Relaxed structures: amorphous Ti44Pb15Te41 oxide

A learned potential made each cell by melting and quenching, and DFT then relaxed it at 0 K.

A cell of the glass, with its volume free (O63Pb5Te14Ti15), relaxed in r2SCAN+rVV10:
97
Lattice="11.1297 0 0 0 11.1297 0 0 0 11.1297" pbc="T T T"
Ti 3.563 2.781 0.077
Te 0.992 8.371 0.158
Ti 2.612 5.558 0.258
Pb 9.619 1.916 0.412
O 5.261 10.687 0.556
O 2.522 10.346 0.852
O 5.116 3.329 1.028
O 4.287 5.958 1.01
O 9.241 8.345 0.979
O 7.547 5.566 1.058
Ti 1.544 1.059 1.247
Ti 6.095 6.581 1.268
O 7.836 0.261 1.392
O 2.71 4.062 1.426
O 0.004 10.889 1.456
O 3.365 1.425 1.602
O 1.661 6.677 1.596
O 0.383 2.417 1.788
O 9.617 4.252 1.854
Te 3.963 10.567 2.013
O 6.748 8.121 2.122
O 3.879 8.492 2.118
Ti 4.403 4.289 2.402
Te 0.219 4.306 2.622
Ti 7.738 4.426 2.629
O 7.532 2.665 2.729
O 5.962 5.255 2.848
Ti 2.626 7.564 2.998
Ti 7.904 0.745 3.086
O 1.259 8.837 3.061
Te 8.321 8.16 3.179
O 1.665 0.464 3.295
Te 0.196 10.431 3.306
O 9.644 1.177 3.62
O 8.161 9.97 3.649
O 4.464 2.983 3.697
O 3.155 5.593 3.708
O 10.727 5.96 3.693
O 6.157 0.724 3.95
O 8.235 4.976 4.322
O 10.879 3.558 4.351
O 7.176 7.605 4.592
O 3.15 8.007 4.794
Te 5.39 2.066 5.084
Ti 9.854 2.149 5.27
Ti 10.172 5.327 5.282
O 3.99 0.846 5.421
O 5.295 5.86 5.459
Pb 6.087 9.688 5.519
Te 3.45 5.628 5.625
Ti 7.129 5.983 5.663
O 1.773 10.532 5.794
Te 2.039 1.306 5.863
O 8.225 1.541 5.869
O 9.075 6.607 6.059
O 11.02 1.214 6.156
O 3.612 3.843 6.227
Ti 2.779 9.038 6.239
O 0.543 5.913 6.256
O 9.703 3.753 6.595
O 8.259 9.539 6.735
O 7.212 4.545 6.825
O 6.137 0.518 6.968
O 4.293 9.37 7.031
O 6.979 7.175 7.253
Ti 8.729 7.992 7.367
Te 7.853 0.724 7.625
O 2.109 7.961 7.555
O 10.633 8.154 7.586
O 2.234 1.313 7.707
Ti 8.545 4.078 8.049
Te 0.652 6.705 8.009
Pb 5.051 3.982 8.339
O 7.685 2.462 8.442
O 9.841 5.715 8.563
O 4.823 6.381 8.65
Te 10.946 10.581 8.766
Pb 1.048 2.98 8.875
Ti 6.561 6.667 9.065
O 7.259 5.061 9.307
O 8.215 7.966 9.282
Pb 4.055 8.627 9.315
O 10.848 1.17 9.479
O 6.857 0.013 9.566
O 1.199 9.769 9.778
O 9.595 3.672 9.882
O 4.667 1.759 10.039
O 9.569 10.157 10.035
O 3.238 4.272 10.063
O 10.945 7.43 10.143
Te 9.958 5.474 10.532
O 2.436 7.39 10.45
O 6.17 7.495 10.739
O 1.889 1.927 10.768
O 0.654 4.958 10.814
Te 6.233 1.098 10.947
Te 8.113 9.129 10.852

A cell of the glass, with its volume free (O63Pb5Te14Ti15), relaxed in r2SCAN+rVV10:
97
Lattice="11.2387 0 0 0 11.2387 0 0 0 11.2387" pbc="T T T"
O 4.065 0.773 0.016
O 4.693 9.213 0.144
Pb 1.846 0.29 0.348
Ti 5.447 11.061 0.366
Ti 7.642 2.617 0.479
Ti 7.113 5.435 0.592
Ti 9.996 5.797 0.568
O 9.538 2.173 0.805
Te 2.033 4.406 0.82
O 6.855 1.081 1.054
O 8.298 6.765 1.141
O 1.17 2.772 1.167
O 10.649 7.328 1.413
O 7.453 9.323 1.473
O 7.321 3.767 1.88
O 5.708 5.905 1.92
Ti 9.323 8.614 1.921
Ti 10.692 2.6 2.228
O 1.484 5.547 2.202
O 2.48 10.308 2.162
O 5.255 10.727 2.201
O 0.257 0.755 2.274
O 3.422 3.906 2.287
O 10.331 4.496 2.25
Te 4.877 2.735 2.414
Te 5.316 7.626 2.633
Te 1.399 8.244 2.696
O 11.002 9.417 2.659
O 8.971 10.627 2.791
O 3.498 7.437 2.901
Ti 7.024 10.779 2.908
O 3.623 1.398 3.094
O 8.842 7.886 3.586
Te 3.586 10.765 3.616
O 9.741 1.838 3.663
Ti 0.306 5.113 3.68
Te 10.532 11.225 3.695
O 0.725 3.261 3.842
O 6.753 1.163 3.895
Pb 7.448 5.057 3.859
O 0.489 7.059 4.042
O 5.342 3.425 4.117
O 6.6 9.648 4.174
O 1.821 9.172 4.324
O 5.952 7.111 4.364
O 10.076 5.314 4.805
O 2.428 0.376 5.024
Ti 9.795 7.196 4.954
Te 2.255 3.154 5.142
O 1.679 4.991 5.298
Te 6.386 2.051 5.543
Ti 7.021 8.31 5.522
O 7.556 3.508 5.555
O 10.568 8.6 5.791
O 8.235 6.961 5.935
O 2.904 7.384 5.991
Ti 1.139 8.373 5.987
Pb 9.782 2.912 6.271
O 8.084 9.715 6.273
O 4.143 9.847 6.333
O 7.887 1.137 6.402
O 1.135 2.397 6.464
Ti 2.796 10.93 6.686
O 3.168 3.865 7.015
O 5.967 7.929 6.968
Ti 2.242 5.847 7.083
O 1.441 9.768 7.114
O 0.782 6.96 7.223
Ti 4.168 8.08 7.194
O 3.329 1.103 7.717
Te 7.806 10.82 7.759
O 9.661 4.663 7.85
O 3.62 6.494 8.148
O 9.547 0.313 8.225
O 6.131 4.399 8.199
Pb 7.816 6.049 8.224
Te 2.402 2.67 8.347
O 1.276 4.794 8.494
O 3.833 9.054 8.798
O 8.449 9.126 8.812
Ti 10.841 4.724 9.2
Pb 10.801 8.553 9.279
O 10.782 2.748 9.366
O 3.911 3.004 9.477
Te 5.026 4.649 9.656
O 8.116 1.977 9.884
O 10.106 6.431 9.903
Te 9.833 1.288 10.043
O 6.819 10.574 10.312
O 6.37 6.206 10.371
Te 3.422 8.227 10.44
Te 7.608 8.896 10.657
O 1.852 9.174 10.764
O 6.071 3.705 10.987
O 8.674 4.585 11.109
O 0.316 4.889 11.118
O 9.432 9.235 11.211

A cell of the glass, with its volume free (O63Pb5Te14Ti15), relaxed in r2SCAN+rVV10:
97
Lattice="11.1571 0 0 0 11.1571 0 0 0 11.1571" pbc="T T T"
O 6.3 0.435 0.17
O 0.139 6.025 0.33
Ti 5.338 2.365 0.415
O 4.28 3.838 0.392
Ti 10.56 4.136 0.453
O 9.116 7.301 0.572
Ti 3.451 0.086 1.009
O 6.579 5.388 1.012
Ti 4.715 5.577 0.964
O 4.748 7.492 1.037
O 1.049 8.808 1.026
O 2.633 6.001 1.127
Ti 2.962 8.213 1.111
Ti 7.909 10.77 1.061
O 11.08 2.273 1.351
O 7.247 9.183 1.441
Ti 0.371 10.359 1.395
O 9.033 4.267 1.505
O 9.677 10.332 1.451
O 1.888 0.458 1.791
O 6.527 2.792 1.822
O 4.54 1.267 2.026
O 3.906 9.732 1.966
O 0.516 4.466 2.293
Te 1.401 2.788 2.406
Te 9.256 7.803 2.36
Te 7.47 4.597 2.479
O 7.755 0.628 2.632
Ti 1.423 6.253 2.642
O 4.802 5.199 2.9
O 2.462 7.776 2.876
O 8.016 6.533 3.027
O 10.859 6.936 2.973
Pb 5.734 8.371 3.003
Ti 6.072 1.301 3.075
Te 9.78 1.514 3.404
O 0.39 10.214 3.408
O 0.505 2.17 3.998
O 8.893 2.918 4.135
O 2.245 5.374 4.055
O 5.788 10.793 4.072
O 6.039 2.357 4.497
Pb 2.794 9.978 4.624
Te 4.12 5.092 4.65
Te 10.521 9.752 4.908
O 9.656 0.342 5.045
O 4.58 6.862 5.016
O 7.925 9.165 5.037
O 6.234 4.771 5.588
Te 6.734 10.389 5.707
O 3.332 0.899 5.912
Te 7.011 3.117 6.017
O 0.76 10.278 6.015
O 5.373 9.201 6.171
O 9.83 6.413 6.3
O 2.682 8.387 6.33
Ti 4.227 7.745 6.761
Pb 0.888 1.369 6.901
Pb 0.661 5.565 6.872
Te 8.056 6.482 6.932
O 5.736 2.365 7.159
O 3.509 6.037 7.352
Te 4.146 0.911 7.584
O 10.654 3.772 7.699
O 7.944 4.729 7.708
O 5.861 6.732 7.932
Te 9.619 9.375 8.138
O 3.292 2.491 8.15
O 10.406 0.02 8.338
O 7.86 9.953 8.339
O 2.585 11.011 8.258
O 8.449 2.074 8.394
Te 4.749 5.148 8.509
O 8.656 7.285 8.588
O 4.129 8.698 8.57
Ti 9.278 3.731 8.752
O 0.525 6.4 9.069
Te 2.408 9.231 9.154
O 1.017 1.917 9.283
O 2.869 4.662 9.346
Te 7.169 1.02 9.429
O 10.267 8.779 9.788
Ti 10.594 1.041 9.915
Ti 2.469 2.801 9.907
Pb 6.075 8.076 9.923
O 6.453 2.693 10.119
O 9.446 5.125 10.059
O 4.907 6.046 10.191
Ti 10.103 6.847 10.172
O 9.989 2.823 10.355
Ti 1.739 5.821 10.41
O 2.557 7.52 10.398
O 8.687 0.486 10.523
O 3.595 1.518 10.781
O 3.172 9.875 10.787
O 0.379 11.084 10.849
O 1.313 3.875 10.986

A cell of the glass, with its volume free (O63Pb5Te14Ti15), relaxed in r2SCAN+rVV10:
97
Lattice="11.2979 0 0 0 11.2979 0 0 0 11.2979" pbc="T T T"
O 6.372 6.643 0.457
O 1.47 1.736 0.565
O 1.342 10.64 0.689
Ti 6.906 4.997 0.812
Te 10.755 5.891 0.795
O 8.078 3.001 0.94
O 10.796 3.864 0.87
O 5.175 4.29 0.926
O 8.88 5.912 0.938
O 4.244 11.109 0.882
O 6.193 9.054 1.015
O 7.922 11.054 1.091
O 10.27 1.457 1.179
O 10.956 8.082 1.163
O 2.876 6.076 1.385
Ti 2.698 0.524 1.604
Ti 3.36 3.969 1.605
Ti 5.932 10.787 1.586
Ti 8.187 1.302 1.974
Ti 0.42 2.452 2.045
O 3.601 2.158 2.071
O 6.392 1.29 2.172
O 1.615 3.898 2.406
Te 9.854 9.953 2.534
O 11.19 5.91 2.627
O 6.949 4.871 2.74
Te 2.331 7.306 2.7
O 1.171 1.018 2.957
O 4.001 8.013 3.025
Pb 6.389 7.791 3.058
O 8.636 8.753 3.152
O 5.706 10.209 3.304
O 2.923 10.727 3.256
O 9.197 0.318 3.407
Te 8.65 4.472 3.442
O 4.026 4.469 3.474
O 10.881 3.12 3.633
Pb 5.348 2.446 3.843
O 8.28 2.611 3.776
Ti 0.679 4.671 3.93
O 11.266 9.733 3.85
O 2.115 6.124 4.211
Ti 1.124 11.041 4.381
Te 4.183 10.239 4.65
Ti 9.613 1.624 4.996
O 4.585 0.669 5.14
Ti 3.549 4.959 5.115
O 8.104 4.999 5.155
O 10.789 5.415 5.165
O 1.797 3.82 5.25
O 0.067 0.886 5.367
O 4.833 6.359 5.369
O 2.267 10.301 5.598
O 4.48 3.618 6.077
O 8.487 0.837 6.162
O 10.185 2.885 6.196
Ti 0.852 2.693 6.447
O 9.039 7.269 6.357
Te 9.536 5.45 6.541
O 2.226 1.451 7.023
O 3.111 5.809 7.139
Te 5.746 2.831 7.288
Te 4.828 6.637 7.275
O 4.269 8.457 7.28
Te 2.001 8.677 7.338
O 6.57 4.512 7.545
O 0.06 9.214 7.562
O 10.964 6.445 7.707
O 0.798 3.636 7.85
Te 6.3 10.099 7.973
Te 9.121 1.091 8.11
Te 9.925 8.038 8.117
O 5.122 0.158 8.32
O 7.947 2.521 8.363
O 2.504 10.22 8.405
Te 2.702 0.789 8.688
O 7.908 11.006 8.737
O 4.656 3.034 8.819
O 8.188 6.426 8.948
Ti 7.924 4.702 8.958
Pb 1.614 5.451 9.046
O 2.082 7.78 8.977
O 0.923 0.885 9.359
O 6.166 9.005 9.499
O 4.358 5.871 9.688
O 9.493 4.209 9.851
O 10.7 7.644 9.941
O 9.776 1.413 10.11
Ti 4.679 4.253 10.299
O 6.714 4.353 10.3
O 10.65 10.194 10.567
Ti 0.134 0.603 11.006
Pb 4.458 7.927 10.968
Pb 7.948 8.327 10.985
Te 0.602 8.835 10.959
Ti 9.524 2.952 11.126
O 3.06 3.824 11.07

A cell of the glass, with its volume free (O64Pb6Te14Ti15), relaxed in r2SCAN+rVV10:
99
Lattice="11.25 0 0 0 11.25 0 0 0 11.25" pbc="T T T"
O 1.441 3.372 0.049
Te 5.901 6.651 0.072
O 2.192 9.771 0.147
O 0.544 0.7 0.181
O 1.261 7.186 0.525
Te 6.377 10.977 0.754
O 8.093 4.776 0.894
O 4.866 9.913 0.9
Te 11.075 3.088 0.977
O 8.649 7.554 1.025
O 5.775 1.506 1.162
Ti 9.39 5.969 1.226
O 5.442 5.296 1.262
O 9.282 0.359 1.442
O 11.023 4.922 1.362
Te 10.944 10.777 1.437
O 3.603 7.897 1.663
Pb 2.91 5.078 1.973
Pb 7.757 2.518 2.131
O 6.16 7.879 2.64
Ti 4.74 8.989 2.69
Pb 8.279 8.868 2.794
Te 1.277 8.096 2.883
O 0.429 0.239 2.997
O 10.628 7.724 3.085
O 6.135 10.445 3.105
O 9.168 5.597 3.217
O 1.598 6.347 3.336
Te 2.944 1.127 3.402
Te 6.257 5.684 3.411
O 6.312 3.755 3.613
O 3.273 10.415 3.614
O 2.532 3.455 3.658
O 4.399 5.731 3.68
O 4.683 1.528 3.954
O 7.372 1.483 4.07
O 4.124 8.179 4.383
Te 10.227 6.343 4.555
O 1.354 8.7 4.733
Ti 6.861 11.014 4.763
Ti 5.956 2.446 4.985
O 2.22 1.409 5.137
O 8.927 7.638 5.072
O 8.69 10.654 5.133
Ti 3.034 9.368 5.301
Pb 10.88 0.484 5.447
Ti 2.45 3.663 5.432
O 6.117 6.038 5.379
O 2.781 5.462 5.621
Ti 4.189 6.536 5.577
O 6.749 9.275 5.593
O 0.635 3.764 5.898
O 9.184 4.8 5.871
O 4.389 3.233 6.006
O 6.193 0.865 6.108
Ti 8.401 9.105 6.228
O 4.149 10.592 6.206
O 6.973 3.369 6.419
O 1.636 10.521 6.617
O 3.431 8.059 6.695
O 10.275 9.723 6.937
Te 7.651 5.051 6.988
O 10.201 2.096 7.228
Ti 10.654 3.872 7.197
Te 3.06 0.445 7.252
O 4.49 6.034 7.543
O 8.095 7.648 7.639
O 10.648 5.873 7.682
O 2.747 3.642 7.761
Te 0.503 9.009 7.891
Te 4.634 3.763 7.969
O 7.81 10.169 7.973
Pb 7.263 1.301 8.063
O 8.617 4.1 8.412
Ti 4.032 7.572 8.41
O 4.995 1.85 8.488
O 0.379 3.849 8.837
O 5.623 8.514 8.763
O 3.249 10.641 8.84
O 1.478 1.477 9.107
Te 7.479 8.674 9.058
O 10.598 8.059 9.239
O 0.57 10.362 9.186
Pb 10.347 0.996 9.29
O 2.425 7.881 9.256
Te 11.183 6.223 9.448
Ti 1.939 3.156 9.487
O 6.794 5.682 9.933
O 3.917 3.519 9.979
O 6.048 0.259 10.179
Ti 8.075 4.239 10.288
Ti 2.189 11.181 10.302
O 6.814 2.989 10.35
O 9.616 5.808 10.42
O 4.227 6.764 10.414
Ti 4.999 1.956 10.503
O 9.774 2.999 10.847
O 3.466 1.114 10.978
Ti 2.669 7.987 11.195

A cell of the glass, with its volume free (O63Pb5Te14Ti15), relaxed in r2SCAN+rVV10:
97
Lattice="11.0723 0 0 0 11.0723 0 0 0 11.0723" pbc="T T T"
O 7.514 8.994 0.152
Te 0.897 1.084 0.321
O 6.42 6.487 0.413
O 4.961 9.677 0.694
O 4.885 1.39 0.788
Ti 9.917 4.088 0.99
O 2.26 2.241 1.131
Ti 6.175 8.265 1.059
O 0.667 4.681 1.185
Ti 6.802 1.663 1.252
O 8.234 3.039 1.344
Ti 4.075 3.12 1.263
O 8.706 5.497 1.321
O 2.06 8.217 1.269
O 10.88 2.344 1.375
Ti 7.052 4.695 1.512
O 4.883 5.074 1.643
Te 3.339 6.465 1.725
O 4.608 7.683 2.336
O 5.797 2.961 2.35
O 7.26 0.545 2.463
Ti 1.258 3.434 2.467
O 3.101 3.706 2.745
O 6.941 8.452 2.742
Pb 2.691 10.001 2.767
O 0.419 10.24 2.751
O 10.177 4.106 3.082
Pb 10.383 6.364 3.384
O 7.526 4.506 3.477
O 1.333 5.227 3.673
Te 10.018 9.874 3.791
O 1.19 2.159 3.926
Te 8.682 3.023 3.905
Te 6.325 7.236 4.131
O 2.566 8.314 4.188
Te 5.344 3.301 4.357
Pb 6.031 0.037 4.48
O 4.412 1.677 4.523
O 9.977 0.355 4.838
O 6.91 2.288 4.804
O 7.98 7.725 4.969
O 5.279 8.43 5.131
O 10.802 8.685 5.061
Te 2.228 4.834 5.3
O 3.976 6.07 5.29
O 1.59 10.943 5.485
Te 0.619 1.575 5.602
O 9.007 3.654 5.659
O 9.956 6.207 5.726
Ti 3.224 7.861 5.709
O 1.683 6.52 6.018
O 0.605 4.091 6.056
O 6.552 5.973 6.255
O 3.805 9.747 6.416
O 5.224 3.603 6.453
Ti 0.01 7.553 6.533
Ti 8.077 6.946 6.713
O 2.28 1.924 6.752
Ti 10.077 4.529 6.873
Ti 4.896 5.635 7.096
O 1.596 8.675 7.096
O 6.437 10.718 7.243
Te 2.136 10.503 7.306
Ti 3.76 2.861 7.353
O 4.381 7.344 7.441
Te 8.305 10.321 7.415
Ti 5.314 9.042 7.477
O 9.679 8.008 7.554
O 7.099 8.265 7.576
O 0.21 0.083 7.73
O 3.213 4.602 7.679
O 8.695 1.069 7.857
O 8.642 5.504 7.949
O 10.328 3.16 8.072
O 0.051 5.963 8.094
Ti 10.439 1.449 8.634
O 4.621 2.134 8.678
Pb 6.808 3.001 8.67
O 5.613 5.233 8.801
O 4.65 9.388 9.051
O 8.687 9.829 9.214
Te 9.823 6.396 9.458
O 1.041 2.011 9.739
Pb 1.591 4.462 9.74
O 9.921 0.993 10.345
O 9.981 4.642 10.256
Te 4.622 10.971 10.413
O 0.505 6.838 10.495
Te 1.549 8.471 10.488
Ti 5.147 5.346 10.565
O 7.319 0.7 10.745
O 0.088 9.557 10.668
O 2.767 10.834 10.699
O 3.746 3.989 10.759
O 3.712 6.629 10.92
O 6.387 3.888 10.982
Te 8.748 10.497 11.002
